Relaxed structures: amorphous SiO2/HfO2 with an oxide layer of 75% Be and 25% La

Each slab has the added oxide between SiO2 below and HfO2 above. Learned potentials melted, quenched and relaxed it. DFT then relaxed only its middle, for up to 12 steps.

A slab (Be6Hf24La2O105Si24), relaxed in r2SCAN:
161
Lattice="10.5 0 0 0 10.5 0 0 0 28" pbc="T T F"
O 7.487 4.775 5.152
O 4.785 4.361 5.261
O 6.222 2.207 5.424
O 2.153 3.563 5.621
O 9.976 4.324 5.585
O 9.567 6.902 5.617
Si 6.265 3.812 5.71
O 1.538 8.068 5.837
O 0.274 1.742 5.911
Si 8.825 5.439 5.915
O 9.984 9.557 6.006
O 6.051 10.086 5.984
O 8.296 1.01 6.078
Si 3.409 4.463 6.144
Si 0.625 3.317 6.155
O 2.889 5.972 6.166
O 4.306 8.141 6.241
Si 6.728 1.001 6.408
Si 10.488 8.053 6.355
Si 9.77 0.587 6.498
Si 2.859 7.511 6.606
Si 5.507 8.925 6.987
O 6.395 3.799 7.331
O 8.242 5.737 7.401
O 6.797 7.999 7.425
O 0.604 3.731 7.709
O 3.838 4.085 7.678
O 6.477 1.127 8.036
O 0.049 7.833 8.007
O 9.853 0.628 8.105
Si 7.15 6.618 8.218
O 2.609 7.785 8.189
Si 5.287 4.387 8.34
O 4.895 9.647 8.306
O 5.663 5.964 8.406
Si 1.301 8.381 8.921
O 1.386 9.987 9.032
Si 5.642 0.28 9.153
Si 0.998 3.575 9.238
Si 0.391 0.72 9.328
O 1.35 2.013 9.441
O 5.43 3.719 9.809
O 2.199 4.512 9.776
O 7.712 6.727 9.766
O 10.162 4.009 10.046
O 4.52 0.932 10.181
O 6.285 9.892 10.4
O 1.331 7.969 10.482
O 9.944 0.726 10.619
Si 2.559 4.987 11.293
Si 7.59 6.302 11.344
O 3.213 6.473 11.297
Si 4.926 10.254 11.306
Si 5.38 4.018 11.418
O 3.771 9.099 11.391
Si 2.606 7.954 11.52
Si 10.11 4.331 11.631
O 6.29 5.364 11.625
O 3.812 4.122 11.844
O 8.959 5.48 11.835
Si 9.45 1.294 12.047
O 7.853 1.159 12.125
O 1.11 4.874 12.083
O 9.822 2.886 12.343
O 7.45 7.656 12.26
O 5.998 2.906 12.409
O 5.389 0.353 12.732
Si 6.55 1.497 13.027
O 1.937 8.012 12.976
O 10.196 0.328 13.099
Si 7.115 8.02 13.868
La 10.04 8.437 13.91
O 5.562 8.077 14.261
O 7.858 9.405 14.336
Be 0.216 1.014 14.379
O 6.896 1.565 14.598
O 8.03 6.858 14.571
O 1.697 1.051 14.677
O 2.804 3.776 14.861
Hf 2.71 7.727 14.878
Be 5.135 9.176 15.226
O 3.66 9.598 15.155
Be 2.371 2.319 15.328
O 3.719 6.069 15.297
O 1.098 6.284 15.279
O 1.117 9.054 15.252
Be 2.375 5.126 15.411
Be 2.178 10.249 15.388
O 9.682 1.223 15.477
Be 4.168 3.449 15.544
O 4.015 1.92 15.644
Hf 7.805 0.587 16.142
La 7.415 5.483 16.264
O 5.149 4.202 16.641
O 5.805 9.662 16.587
O 1.546 2.431 16.742
O 9.458 4.395 16.796
O 2.865 7.726 16.901
O 9.24 9.714 16.874
Hf 4.3 0.64 17.058
O 2.212 4.975 17.144
O 2.226 10.411 17.129
Hf 0.299 5.91 17.17
Hf 0.281 0.866 17.285
O 6.166 1.575 17.434
Hf 4.017 6.056 17.43
O 5.92 6.88 17.388
O 8.951 6.9 17.394
O 8.738 1.64 17.698
Hf 5.553 3.205 18.439
Hf 2.121 3.324 18.444
O 0.688 7.454 18.42
O 3.8 2.1 18.451
Hf 9.273 3.339 18.517
Hf 5.657 8.536 18.501
Hf 9.334 8.558 18.451
Hf 2.282 8.749 18.493
O 7.38 4.209 18.779
O 0.458 2.124 18.884
O 0.416 4.685 18.95
O 0.429 9.905 18.941
O 4.132 9.912 18.869
O 4.004 4.604 18.978
O 3.955 7.388 18.996
O 7.46 9.341 18.964
O 2.214 3.401 20.62
O 5.716 3.398 20.619
O 9.211 3.4 20.618
O 5.712 8.649 20.618
O 9.213 8.649 20.621
O 2.218 8.651 20.625
O 2.214 0.679 20.817
O 5.712 0.677 20.817
O 9.213 0.676 20.815
O 2.215 5.929 20.815
O 5.714 5.926 20.813
O 9.214 5.928 20.815
Hf 0.463 4.816 21.102
Hf 3.964 4.814 21.101
Hf 7.463 4.814 21.102
Hf 0.463 10.066 21.106
Hf 3.963 10.064 21.106
Hf 7.462 10.064 21.103
Hf 2.213 2.152 22.205
Hf 5.713 2.152 22.206
Hf 9.212 2.152 22.203
Hf 2.216 7.4 22.207
Hf 5.714 7.401 22.203
Hf 9.214 7.401 22.206
O 0.463 1.007 22.63
O 3.962 1.005 22.632
O 7.464 1.006 22.628
O 0.461 3.448 22.576
O 3.965 3.447 22.577
O 7.463 3.448 22.579
O 0.465 6.255 22.629
O 3.965 6.253 22.628
O 7.464 6.255 22.627
O 0.463 8.697 22.581
O 3.967 8.696 22.583
O 7.461 8.697 22.578

A slab (Be6Hf24La2O105Si24), relaxed in r2SCAN:
161
Lattice="10.5 0 0 0 10.5 0 0 0 28" pbc="T T F"
O 8.751 1.072 5.19
O 0.899 1.515 5.307
O 9.747 3.645 5.397
O 7.981 8.925 5.467
O 6.188 0.344 5.667
O 3.649 1.097 5.722
O 9.071 6.394 5.674
Si 9.928 2.061 5.777
Si 7.746 10.481 5.907
O 7.373 4.471 6.046
Si 8.949 4.845 6.179
Si 2.13 1.106 6.305
Si 8.864 7.868 6.349
O 10.311 8.581 6.428
Si 5.07 1.144 6.52
O 5.533 2.681 6.686
O 1.906 10.106 6.882
Si 6.373 3.944 7.197
O 9.815 1.931 7.406
O 2.064 2.247 7.438
O 8.029 0.079 7.513
O 5.334 5.141 7.538
Si 0.784 9.171 7.565
O 9.45 4.824 7.736
O 8.181 7.773 7.834
O 4.922 0.519 8.02
Si 9.256 0.728 8.345
O 1.421 7.861 8.25
O 7.304 3.575 8.49
O 10.433 10.126 8.577
O 3.167 4.187 8.687
Si 4.35 5.271 8.806
Si 2.384 2.801 8.902
O 3.718 6.763 8.886
Si 8.492 4.522 9.035
Si 2.711 7.947 9.26
Si 4.172 0.348 9.422
Si 8.245 7.455 9.428
O 3.451 9.375 9.36
O 7.874 5.897 9.587
O 3.167 1.591 9.654
O 1.03 2.958 9.703
O 8.76 1.045 9.833
O 0.704 5.524 10.054
O 9.729 7.712 10.083
O 5.127 5.136 10.216
O 9.22 3.843 10.301
O 7.135 8.272 10.284
O 5.33 0.559 10.532
Si 0.3 4.041 10.607
O 1.912 7.76 10.748
Si 0.415 6.904 10.849
Si 8.524 0.953 11.439
O 4.905 3.044 11.634
Si 5.668 1.656 11.698
O 7.248 1.932 11.739
Si 4.671 4.642 11.7
Si 7.184 8.635 11.882
O 3.133 4.915 12.004
O 8.096 9.967 11.984
Be 2.562 8.345 12.149
O 3.271 9.666 12.107
O 0.654 3.877 12.156
O 9.731 1.448 12.338
O 0.176 6.632 12.368
O 5.735 8.884 12.594
O 7.838 7.423 12.723
Be 1.888 4.609 12.755
O 5.552 5.388 12.87
O 5.162 0.908 13.036
Si 4.545 9.91 13.022
O 2.487 7.585 13.456
Be 0.221 6.038 13.786
La 9.766 2.896 14.008
Hf 7.476 5.972 14.018
O 1.502 4.961 14.247
Be 4.868 5.484 14.294
O 9.437 5.304 14.366
O 0.998 9.64 14.359
O 7.272 3.933 14.475
Si 1.599 8.122 14.648
O 4.092 9.839 14.629
O 1.96 2.175 14.817
O 0.212 7.289 14.901
O 4.276 4.201 14.993
O 5.785 6.474 15.09
Hf 2.12 0.391 15.455
O 9.031 1.288 15.657
Hf 2.366 4.001 15.748
Be 9.672 6.278 15.738
O 8.206 6.917 15.747
La 9.274 9.419 15.717
O 5.759 1.523 15.838
Hf 6.053 3.422 15.884
O 2.293 8.249 16.109
O 7.038 9.182 16.199
Hf 5.329 10.197 16.193
O 0.419 3.433 16.701
O 0.705 0.517 16.884
O 3.46 0.482 16.948
O 2.816 5.535 16.97
Hf 6.494 7.103 16.989
O 10.471 5.945 17.096
O 5.791 5.064 17.244
O 7.537 3.019 17.266
Hf 9.422 2.17 17.428
O 4.98 8.583 17.448
Hf 1.532 7.114 17.64
Be 10.343 4.548 17.666
O 3.546 3.005 17.764
O 10.433 8.586 17.782
Si 3.621 1.445 18.294
O 7.738 6.386 18.353
O 9.372 3.914 18.66
Hf 7.338 4.482 18.742
Hf 4.106 4.984 18.68
Hf 0.651 10.166 18.719
O 2.349 8.821 18.819
O 4.961 0.675 18.869
O 9.498 0.895 18.973
O 2.257 1.095 19.177
O 5.155 6.812 19.16
Hf 4.22 8.802 19.242
O 2.342 6.22 19.265
O 5.577 3.849 19.418
O 0.401 5.017 20.86
O 3.893 5.009 20.857
O 7.394 5.011 20.855
O 0.394 10.266 20.855
O 3.895 10.261 20.852
O 7.399 10.26 20.853
O 0.396 2.294 21.046
O 3.896 2.287 21.049
O 7.398 2.287 21.049
O 0.398 7.542 21.049
O 7.398 7.536 21.049
O 3.896 7.536 21.051
Hf 2.144 1.176 21.335
Hf 5.646 1.174 21.336
Hf 9.148 1.174 21.338
Hf 2.146 6.424 21.343
Hf 5.646 6.423 21.34
Hf 9.148 6.425 21.339
Hf 0.397 3.76 22.441
Hf 3.896 3.758 22.44
Hf 7.397 3.758 22.438
Hf 0.398 9.012 22.439
Hf 3.897 9.01 22.437
Hf 7.398 9.009 22.438
O 2.147 5.053 22.82
O 5.645 5.051 22.813
O 9.144 5.052 22.81
O 2.145 10.304 22.807
O 5.646 10.302 22.809
O 9.145 10.303 22.813
O 2.145 2.61 22.864
O 5.647 2.61 22.863
O 9.148 2.611 22.866
O 2.147 7.864 22.867
O 5.647 7.861 22.863
O 9.148 7.861 22.866

A slab (Be6Hf24La2O105Si24), relaxed in r2SCAN:
161
Lattice="10.5 0 0 0 10.5 0 0 0 29" pbc="T T F"
O 8.5 3.417 5.293
O 6.526 1.433 5.812
Si 7.221 2.867 6.213
O 3.839 0.305 6.381
O 5.876 3.805 6.426
Si 9.366 3.855 6.683
Si 5.399 0.698 6.778
O 9.153 5.465 6.835
O 0.466 3.497 6.903
O 6.089 9.77 7.046
O 1.533 9.385 7.233
Si 2.679 0.043 7.529
O 3.312 3.668 7.526
O 8.234 2.994 7.565
O 7.688 7.738 7.623
Si 4.943 3.433 7.737
O 1.906 1.447 7.761
Si 1.785 3.06 7.828
O 5.182 1.82 7.968
Si 8.811 6.591 7.956
O 10.291 7.312 8.148
Si 6.584 8.789 8.213
Si 1.046 8.331 8.411
O 5.242 8.067 8.836
O 5.672 4.279 8.916
O 2.461 7.602 8.855
O 3.459 9.999 8.875
O 8.081 5.749 9.153
O 1.367 3.552 9.324
O 7.314 9.8 9.262
Si 3.756 8.474 9.407
O 0.505 9.265 9.625
Si 6.921 4.793 9.846
O 7.681 3.523 10.466
O 10.033 2.465 10.802
Si 0.983 3.174 10.841
Si 7.662 9.929 10.812
O 7.92 0.977 11.043
O 3.862 8.509 11.05
O 6.189 5.531 11.071
O 8.932 9.042 11.242
Si 0.055 9.248 11.202
Si 8.492 2.428 11.288
O 2.259 2.34 11.439
O 6.29 9.528 11.512
O 0.368 0.22 11.841
O 4.186 0.538 11.804
O 0.709 4.445 11.849
O 0.832 8.131 12.036
Si 4.793 9.55 12.006
Si 3.201 1.586 12.546
Si 6.049 5.793 12.67
O 8.247 2.607 12.899
O 6.559 7.242 12.958
La 2.631 7.297 13.04
O 4.465 5.534 13.123
Si 0.589 0.853 13.322
O 4.13 2.62 13.386
Si 0.465 4.081 13.446
O 2.219 0.681 13.537
O 0.463 2.464 13.54
O 4.7 9.023 13.512
O 6.882 4.703 13.565
Si 8.08 3.755 14.048
Be 6.217 8.267 14.03
O 9.533 4.534 14.088
O 1.755 4.823 14.11
O 7.377 9.581 14.091
O 9.921 0.198 14.203
Hf 3.619 4.234 14.579
Si 8.811 9.732 14.874
La 6.261 0.893 15.119
O 9.56 8.35 15.149
O 3.194 7.121 15.182
O 7.555 3.002 15.41
O 5.962 7.556 15.484
Be 4.64 6.755 15.606
O 2.942 2.757 15.714
O 4.619 5.193 16.061
O 4.285 0.492 16.241
O 8.239 10.459 16.214
O 1.504 0.431 16.348
Si 2.842 1.305 16.354
O 0.832 6.957 16.425
Be 2.342 7.037 16.471
Be 6.946 7.036 16.511
Si 9.862 7.533 16.517
O 8.491 6.585 16.619
Be 7.507 2.96 17.052
O 6.692 1.53 17.623
O 3.29 6.935 17.713
O 8.889 3.38 17.795
O 9.766 8.564 17.841
O 6.423 4.017 17.947
O 6.387 6.579 17.905
O 2.927 1.554 18.014
O 6.307 9.378 18.069
O 9.873 0.916 18.235
Hf 4.555 5.353 18.224
O 2.948 9.483 18.247
Hf 8.096 0.018 18.316
Hf 4.65 0.05 18.371
Hf 1.2 0.13 18.404
O 2.657 4.499 18.374
Hf 8.175 5.292 18.374
O 10.125 5.745 18.604
Be 1.135 5.282 19.084
Hf 9.747 2.576 19.539
Hf 2.997 7.902 19.541
Hf 6.385 2.711 19.576
Hf 2.794 2.911 19.59
Hf 6.408 7.926 19.58
O 4.751 1.515 19.695
Hf 10.042 7.581 19.677
O 8.013 1.467 19.832
O 1.177 1.582 19.784
O 1.418 6.682 19.812
O 4.685 6.722 19.791
O 8.112 6.758 19.804
O 1 9.214 19.941
O 0.959 4.013 20.048
O 4.667 4.035 19.952
O 4.692 9.274 20.048
O 8.129 9.27 19.969
O 8.104 4.044 20.09
O 2.866 2.876 21.698
O 6.363 2.879 21.7
O 9.869 2.883 21.696
O 2.868 8.127 21.689
O 6.367 8.131 21.693
O 9.867 8.133 21.697
O 2.869 0.154 21.891
O 6.369 0.158 21.886
O 9.869 0.159 21.883
O 2.867 5.401 21.885
O 6.368 5.406 21.888
O 9.866 5.41 21.894
Hf 1.114 4.291 22.18
Hf 4.617 4.287 22.179
Hf 8.118 4.293 22.181
Hf 1.117 9.541 22.175
Hf 4.619 9.54 22.175
Hf 8.119 9.542 22.176
Hf 2.868 1.624 23.282
Hf 6.368 1.624 23.281
Hf 9.869 1.626 23.278
Hf 2.868 6.875 23.273
Hf 6.368 6.877 23.276
Hf 9.868 6.88 23.282
O 1.12 8.17 23.648
O 4.617 8.169 23.647
O 8.117 8.171 23.649
O 1.116 0.476 23.704
O 4.621 0.477 23.703
O 8.119 0.476 23.704
O 1.114 2.918 23.654
O 4.613 2.919 23.658
O 8.12 2.918 23.651
O 1.12 5.729 23.705
O 4.618 5.728 23.699
O 8.115 5.73 23.71

A slab (Be6Hf24La2O105Si24), relaxed in r2SCAN:
161
Lattice="10.5 0 0 0 10.5 0 0 0 28" pbc="T T F"
O 1.021 2.878 5.312
O 8.848 3.365 5.292
O 9.662 0.844 5.442
O 8.934 8.699 5.439
O 3.728 3.622 5.477
O 1.872 5.429 5.498
O 8.555 5.945 5.521
O 5.6 1.878 5.78
Si 10.038 2.383 5.831
O 6.349 4.383 5.773
Si 2.183 3.877 5.907
Si 7.954 4.515 6.038
O 3.03 7.819 6.126
Si 5.149 3.364 6.225
Si 9.135 7.288 6.24
Si 8.817 10.15 6.174
O 4.617 9.996 6.294
O 7.244 10.468 6.291
O 0.26 7.228 6.418
Si 1.817 6.752 6.454
Si 5.798 0.552 6.67
Si 4.233 8.568 6.961
O 5.679 7.827 7.156
O 10.024 2.492 7.459
O 2.139 3.711 7.528
O 8.223 7.359 7.599
O 8.171 4.303 7.653
O 9.385 9.998 7.675
O 4.959 3.397 7.853
O 2.187 6.271 7.965
O 5.723 0.973 8.252
Si 6.803 7.678 8.325
Si 9.48 3.697 8.401
O 0.044 4.913 8.504
O 3.749 8.803 8.475
O 1.15 9.013 8.472
Si 1.66 4.864 8.56
Si 5.112 2.269 9.028
Si 10.202 9.527 8.956
O 6.597 6.276 9.195
O 6.777 8.866 9.417
Si 2.464 9.024 9.409
Be 10.451 1.738 9.728
O 10.1 0.35 9.831
O 1.293 2.328 9.836
O 9.217 2.896 9.806
O 3.809 2.047 9.918
O 2.439 5.024 10.008
O 9.688 8.423 10.081
O 6.175 2.693 10.167
O 2.53 10.387 10.224
O 2.332 7.752 10.368
Si 2.434 1.479 10.584
Si 7.057 5.867 10.692
O 8.533 5.1 10.858
Si 2.479 6.309 11.035
Si 6.743 8.748 11.052
Si 8.896 3.557 11.318
O 5.999 4.911 11.448
O 7.066 7.228 11.525
Si 9.492 8.941 11.645
O 5.216 9.046 11.554
Si 6.111 3.297 11.675
O 7.958 9.576 11.707
O 3.876 6.603 11.95
O 7.648 2.969 12.136
O 1.345 5.99 12.081
O 2.243 1.584 12.199
O 10.177 3.144 12.181
O 0.04 9.98 12.245
Be 10.433 6.246 12.399
Si 4.25 8.148 12.525
O 9.626 7.569 12.563
O 5.088 2.967 12.841
O 2.916 8.878 12.972
Hf 0.254 1.086 13.382
Be 10.371 3.882 13.557
O 9.967 5.338 13.605
O 5.165 7.773 13.857
La 3.769 1.468 14.104
La 4.211 5.388 14.227
O 9.172 0.577 14.404
O 1.64 0.427 14.642
O 0.164 2.874 14.605
Hf 9.515 6.953 14.674
O 6.714 9.808 14.748
O 2.932 3.647 14.811
Hf 2.187 8.961 14.893
O 7.603 7.011 15.004
Si 5.473 8.86 15.126
O 4.165 9.805 15.136
O 2.825 6.966 15.216
O 0.343 8.283 15.168
Hf 8.014 0.173 15.987
Be 10.393 2.434 15.992
O 9.42 6.053 16.539
O 5.704 8.005 16.504
O 4.028 2.003 16.584
O 9.168 1.792 16.711
O 4.104 5.187 16.683
Hf 2.731 3.529 16.798
O 8.712 8.944 16.831
Hf 7.513 7.221 16.945
O 2.507 8.926 16.984
O 0.983 2.547 17.139
O 6.509 0.729 17.221
Hf 2.635 6.914 17.266
O 1.499 5.137 17.41
O 6.942 5.473 17.769
Be 2.473 10.097 18.002
Hf 5.078 1.575 18.225
Be 7.54 4.051 18.22
Hf 10.25 5.598 18.281
O 0.939 10.489 18.261
Hf 10.195 1.635 18.424
O 0.899 7.332 18.377
Hf 10.107 8.908 18.389
O 6.253 3.291 18.489
Hf 5.046 5.057 18.46
O 9.032 3.763 18.705
O 3.615 0.23 18.809
O 3.663 3.547 18.77
O 3.862 6.772 18.803
O 8.857 7.17 18.812
O 8.969 0.09 18.881
O 4.917 1.834 20.504
O 10.164 1.831 20.485
O 4.915 5.332 20.503
O 10.165 5.326 20.488
O 4.917 8.828 20.503
O 10.165 8.831 20.486
O 2.389 1.83 20.691
O 7.636 1.827 20.688
O 2.39 5.326 20.694
O 7.635 5.328 20.681
O 2.392 8.831 20.693
O 7.636 8.827 20.678
Hf 3.505 0.081 20.986
Hf 8.753 0.077 20.965
Hf 3.507 3.578 20.989
Hf 8.754 3.578 20.966
Hf 3.508 7.079 20.987
Hf 8.755 7.077 20.966
Hf 0.912 1.827 22.074
Hf 6.172 1.826 22.085
Hf 0.916 5.325 22.076
Hf 6.172 5.327 22.083
Hf 0.916 8.828 22.074
Hf 6.174 8.825 22.081
O 10.12 0.083 22.44
O 10.122 3.577 22.441
O 10.123 7.079 22.441
O 2.062 0.078 22.507
O 4.876 0.081 22.458
O 7.32 0.072 22.499
O 2.064 3.575 22.51
O 4.878 3.582 22.463
O 7.32 3.578 22.499
O 2.063 7.078 22.503
O 4.876 7.079 22.462
O 7.321 7.077 22.497

A slab (Be6Hf24La2O105Si24), relaxed in r2SCAN:
161
Lattice="10.5 0 0 0 10.5 0 0 0 28" pbc="T T F"
O 0.058 4.29 5.088
O 0.013 8.662 5.08
O 9.067 2.102 5.196
O 8.322 10.027 5.158
O 1.52 6.485 5.33
O 8.272 7.332 5.353
O 2.578 8.879 5.419
O 6.614 1.457 5.477
O 2.605 4.09 5.453
O 8.034 4.657 5.55
Si 9.034 8.709 5.729
Si 8.101 0.973 5.832
Si 9.26 3.594 5.757
Si 1.323 4.971 5.827
Si 1.286 8.006 5.808
O 4.821 10.1 5.843
O 4.25 2.17 5.937
O 4.728 7.453 5.974
Si 5.319 1.043 6.333
O 4.949 4.838 6.275
Si 3.943 8.838 6.27
Si 3.852 3.66 6.365
Si 8.076 6.075 6.357
Si 5.199 6.271 6.98
O 6.773 6.34 7.241
O 9.481 3.463 7.374
O 9.29 6.03 7.438
O 1.049 8.034 7.42
O 9.126 8.83 7.354
O 8.233 0.871 7.455
O 1.112 4.947 7.455
O 3.565 8.89 7.849
O 5.707 0.946 7.923
O 3.523 3.583 7.925
Si 10.117 4.784 8.078
O 4.507 6.543 8.427
Si 10.39 8.672 8.356
O 0.325 10.2 8.636
Si 7.152 0.854 8.674
O 1.491 1.993 8.702
Si 3.925 7.922 9.046
Si 2.719 2.992 9.179
O 7.251 9.922 9.52
Si 0.847 0.803 9.638
O 7.312 2.053 9.694
O 10.03 4.75 9.688
O 10.052 8.031 9.781
O 4.956 8.771 9.909
O 2.655 7.604 9.965
O 2.53 4.306 10.14
O 3.633 2.087 10.251
Si 6.483 8.813 10.433
O 2.073 0.134 10.546
O 6.996 7.305 10.497
O 10.327 1.457 10.667
Be 6.581 5.859 10.709
O 5.147 5.119 10.796
O 7.699 4.742 11.031
Si 9.31 4.998 11.132
La 6.127 2.827 11.325
Si 3.59 4.821 11.28
Si 10.054 7.953 11.405
Si 2.921 1.174 11.463
Si 2.546 7.574 11.574
O 9.494 6.486 11.698
O 2.883 6.064 12.025
O 1.073 8.018 11.962
O 6.225 9.416 11.962
Be 0.235 1.651 12.084
O 4.245 0.597 12.214
O 10.116 4.168 12.336
O 3.609 8.537 12.315
O 9.245 9.029 12.293
O 3.85 3.615 12.354
O 1.816 1.712 12.571
Si 4.772 9.596 12.647
O 9.969 1.238 13.343
Be 4.737 4.053 13.486
O 6.191 3.561 13.598
Si 10.165 4.796 13.887
Hf 9.444 9.938 14.052
O 8.635 5.274 14.154
O 4.615 5.36 14.175
O 4.901 9.53 14.245
O 0.94 9.642 14.342
O 0.602 6.027 14.401
Hf 1.081 1.458 14.731
Hf 6.827 5.077 14.807
O 0.271 3.568 14.853
Be 2.339 9.47 14.964
O 7.606 10.079 15.061
O 2.769 0.412 15.439
O 2.68 7.992 15.39
O 6.058 6.917 15.537
Hf 4.038 6.485 15.637
O 9.35 8.338 15.582
O 10.107 0.739 15.839
Hf 0.573 7.404 15.924
Hf 5.728 10.063 15.917
Be 7.993 8.869 16.019
O 7.443 3.837 16.158
O 5.403 1.467 16.41
O 1.796 2.392 16.518
O 2.462 5.502 16.657
Hf 0.86 4.182 16.831
O 4.906 4.72 16.777
Be 6.349 7.27 17.101
O 6.856 8.81 17.064
O 10.24 5.928 17.155
Hf 3.274 1.232 17.343
Hf 5.987 3.173 17.274
O 4.233 9.863 17.382
O 1.206 8.399 17.547
O 4.492 7.08 17.634
O 7.347 6.274 17.699
O 9.794 3.4 17.834
La 9.849 1.067 18.003
Hf 3.03 8.433 18.256
O 4.253 2.841 18.408
Hf 3.611 5.061 18.415
Hf 8.714 5.198 18.39
O 1.978 0.375 18.596
O 1.927 3.954 18.746
O 7.152 3.686 18.875
O 2.534 6.601 19.278
O 8.207 1.044 19.81
O 0.302 1.601 20.114
O 3.223 9.184 20.104
O 10.482 4.91 20.2
O 8.28 5.929 20.27
O 8.452 8.76 20.326
O 4.863 5.143 20.386
O 5.767 8.518 20.467
Hf 1.37 3.312 20.632
Hf 6.354 3.625 20.652
Hf 6.796 10.363 20.735
Hf 1.656 10.467 20.667
O 5.66 1.703 20.807
Hf 1.262 6.574 20.889
O 0.804 8.543 21.003
O 2.683 1.863 21.159
Hf 6.934 7.047 21.414
Hf 9.354 1.548 21.577
O 2.298 4.769 21.638
O 7.988 3.043 21.699
Hf 9.143 4.856 21.794
Hf 4.142 8.683 21.87
Hf 9.527 8.827 22.036
O 6.865 5.119 22.101
O 2.846 7.097 22.096
O 8.176 0.005 22.243
O 0.175 0.099 22.188
Hf 4.269 1.454 22.24
O 10.45 3.236 22.22
Hf 4.152 5.356 22.201
O 10.226 6.516 22.28
O 2.947 10.245 22.4
O 5.46 10.264 22.36
O 5.231 7.069 22.634
O 4.6 3.404 22.715
O 7.993 7.805 22.807

A slab (Be6Hf24La2O105Si24), relaxed in r2SCAN:
161
Lattice="10.5 0 0 0 10.5 0 0 0 28" pbc="T T F"
O 4.976 3.59 5.323
O 7.311 4.863 5.374
O 5.118 6.359 5.383
O 6.064 8.851 5.435
O 5.819 0.955 5.524
O 8.697 2.614 5.629
O 8.28 0.032 5.655
O 0.345 1.408 5.701
O 3.318 1.573 5.801
Si 5.746 4.946 5.839
O 3.46 8.271 6.038
Si 4.845 2.131 6.075
O 9.864 5.05 6.132
Si 5.002 7.804 6.113
Si 6.719 10.214 6.06
Si 9.296 1.217 6.205
Si 8.514 4.124 6.186
Si 1.825 1.175 6.379
O 1.703 10.051 6.384
O 1.164 7.209 6.59
Si 2.095 8.552 6.865
Si 0.31 5.913 7.164
O 5.679 4.941 7.472
O 5.481 2.404 7.585
O 1.847 2.175 7.667
O 7.958 3.794 7.683
O 5.318 7.782 7.713
O 6.62 9.999 7.697
O 9.252 0.925 7.834
O 1.253 4.799 7.896
Si 6.4 3.652 8.156
O 9.771 6.56 8.189
O 2.117 8.838 8.463
Si 1.799 3.466 8.645
Si 5.643 9.071 8.646
O 8.858 8.914 8.863
O 4.357 10.012 8.964
Si 9.399 10.456 9.155
Si 9.383 7.513 9.42
O 3.091 3.801 9.555
Si 2.894 9.75 9.563
O 0.587 3.256 9.716
O 6.32 3.752 9.764
O 6.356 8.745 10.04
O 0.281 10.028 9.961
O 2.622 0.756 10.085
O 8.626 0.8 10.242
O 0.224 7.449 10.349
O 5.856 6.256 10.359
O 8.274 6.938 10.464
Si 6.748 7.45 10.918
O 2.456 8.858 10.879
La 9.76 4.528 11.026
Si 5.874 4.758 10.996
Si 0.831 8.825 10.957
Si 3.053 3.885 11.194
O 4.362 4.703 11.546
Si 2.826 0.972 11.687
Si 8.326 1.308 11.739
O 6.75 1.282 11.759
O 3.3 2.474 11.907
O 1.726 4.478 11.95
O 8.967 2.746 12.103
O 6.889 4.619 12.208
O 4.103 0.142 12.293
O 1.367 0.811 12.35
Be 5.611 0.783 12.517
O 6.582 7.833 12.47
O 0.337 8.957 12.484
O 9.198 0.444 12.882
Si 0.241 10.445 13.148
O 10.203 5.091 13.239
Si 1.268 4.865 13.557
Be 6.372 4.532 13.723
Be 4.411 10.143 13.838
Si 5.875 7.57 13.942
O 5.752 0.606 14.015
O 2.44 5.864 14.017
O 5.372 6.01 13.965
O 4.991 3.551 14.215
O 4.594 8.588 14.197
La 9.384 2.818 14.571
O 0.603 0.155 14.666
O 1.202 3.744 14.771
O 7.477 4.137 14.78
O 3.554 0.212 15.091
Hf 3.941 5.043 15.104
O 6.918 7.716 15.152
Hf 4.787 1.834 15.268
Be 3.945 9.181 15.663
O 3.444 3.1 16.34
Be 7.619 4.238 16.298
O 2.584 8.822 16.49
Hf 1.088 0.096 16.601
O 5.056 5.788 16.632
O 9.45 0.411 16.741
O 2.607 5.638 16.709
O 8.525 3.087 16.788
O 0.073 5.657 16.826
O 5.09 8.95 16.816
O 0.662 2.122 16.884
O 0.098 8.818 16.865
O 5.691 1.749 17.005
Hf 1.35 3.966 17.046
Hf 6.45 7.257 17.039
Hf 1.359 7.296 17.235
O 7.581 5.448 17.255
O 2.807 0.502 17.935
Be 6.395 0.783 18.028
O 8.094 7.742 18.081
Hf 9.4 1.941 18.164
Hf 9.183 9.432 18.249
Hf 3.988 2.26 18.333
Hf 9.238 5.768 18.339
Hf 3.832 9.207 18.34
Hf 3.968 5.573 18.399
O 7.814 0.522 18.525
O 2.602 3.846 18.618
O 2.757 7.39 18.648
O 10.302 3.916 18.716
O 5.17 3.899 18.827
O 0.036 7.298 18.848
O 5.301 7.26 18.816
O 0.144 0.309 18.867
O 5.183 0.345 18.889
O 4.063 2.125 20.473
O 9.314 2.12 20.472
O 4.066 5.617 20.467
O 9.313 5.622 20.467
O 4.063 9.134 20.465
O 9.312 9.133 20.464
O 1.338 2.123 20.671
O 6.589 2.119 20.661
O 1.336 5.62 20.665
O 6.587 5.616 20.668
O 1.336 9.124 20.661
O 6.585 9.119 20.665
Hf 0.22 0.373 20.956
Hf 5.47 0.37 20.953
Hf 0.222 3.869 20.959
Hf 5.47 3.866 20.959
Hf 0.223 7.373 20.951
Hf 5.476 7.368 20.955
Hf 2.807 9.124 22.049
Hf 2.807 2.121 22.059
Hf 8.053 2.117 22.054
Hf 2.808 5.62 22.05
Hf 8.058 5.616 22.053
Hf 8.058 9.121 22.05
O 4.096 0.373 22.427
O 9.345 0.369 22.428
O 4.098 3.871 22.431
O 9.346 3.872 22.427
O 4.1 7.373 22.42
O 9.35 7.374 22.421
O 1.654 0.37 22.483
O 6.903 0.37 22.479
O 1.657 3.874 22.485
O 6.906 3.865 22.483
O 1.661 7.372 22.473
O 6.911 7.368 22.479
